Relaxed structures: R-3m Y2C(0001) on Fm-3m Cu(100)

3 cells of Y2C(0001) on 5 of Cu(100), with [1-210] along [001]; the film is strained by −1.1% and −4.9% in the plane and +1.7% along its normal. The learned potential PET-MAD placed the film on the substrate, for up to three pairs of terminations. DFT then relaxed up to 6 Å on each side of the interface, with the rest of the substrate held and the rest of the film rigid, and the same atoms of each slab alone.

The interface (6 C, 35 Cu and 12 Y atoms), relaxed in r2SCAN+rVV10:
53
Lattice="2.5239 2.5239 0 -7.5718 5.0479 0 0 0 35.84" pbc="T T F"
Cu -2.524 2.523 6.901
Cu 0 2.523 6.901
Cu -5.048 5.047 6.901
Cu -2.524 5.047 6.901
Cu -5.048 7.571 6.901
Cu -1.263 1.261 8.619
Cu 1.261 1.261 8.619
Cu -3.787 3.784 8.619
Cu -1.263 3.784 8.619
Cu -3.787 6.308 8.619
Cu 0.001 0.001 10.396
Cu -2.523 2.525 10.396
Cu 0.001 2.525 10.396
Cu -5.047 5.049 10.396
Cu -2.523 5.049 10.396
Cu -1.262 1.262 12.15
Cu 1.262 1.262 12.15
Cu -3.786 3.786 12.15
Cu -1.262 3.786 12.15
Cu -3.786 6.31 12.15
Cu -2.532 2.541 13.932
Cu -0.021 2.543 13.915
Cu -5.026 5.025 13.918
Cu -2.509 5.041 13.935
Cu -5.051 7.566 13.908
Cu -6.318 6.297 15.594
Cu -1.298 1.295 15.669
Cu -3.763 3.786 15.743
Cu -1.262 3.809 15.736
Cu -3.752 6.272 15.678
Cu 2.498 2.503 17.271
Cu 0.06 2.446 17.432
Cu -5.126 5.103 17.448
Cu -2.473 2.543 17.542
Cu -2.502 5.087 17.547
Y -0.711 3.504 19.966
Y -4.028 4.294 19.971
Y -7.401 5.181 19.974
C -1.249 1.532 21.343
C -5.447 5.741 21.329
C -2.091 4.887 21.387
Y 0.71 2.099 22.687
Y -2.654 2.93 22.72
Y -3.495 6.308 22.697
Y -1.215 1.561 26.158
Y -2.056 4.926 26.158
Y -5.421 5.767 26.158
C 0.738 2.129 27.553
C -2.627 2.97 27.553
C -3.468 6.336 27.553
Y -0.668 3.535 28.897
Y -4.034 4.376 28.897
Y -7.399 5.218 28.897

The strained slab of R-3m Y2C(0001) alone (6 C and 12 Y atoms), relaxed in r2SCAN+rVV10:
18
Lattice="2.5239 2.5239 0 -7.5718 5.0479 0 0 0 22.4" pbc="T T F"
Y -0.658 3.438 6.847
Y -4.024 4.28 6.847
Y -7.389 5.121 6.847
C -1.224 1.475 8.128
C -2.066 4.84 8.128
C -5.431 5.681 8.128
Y 0.73 2.043 9.562
Y -2.635 2.884 9.562
Y -3.476 6.25 9.562
Y -1.195 1.471 12.947
Y -2.036 4.836 12.947
Y -5.401 5.678 12.947
C 0.758 2.039 14.342
C -2.607 2.881 14.342
C -3.448 6.246 14.342
Y -0.648 3.445 15.686
Y -4.013 4.287 15.686
Y -7.379 5.128 15.686
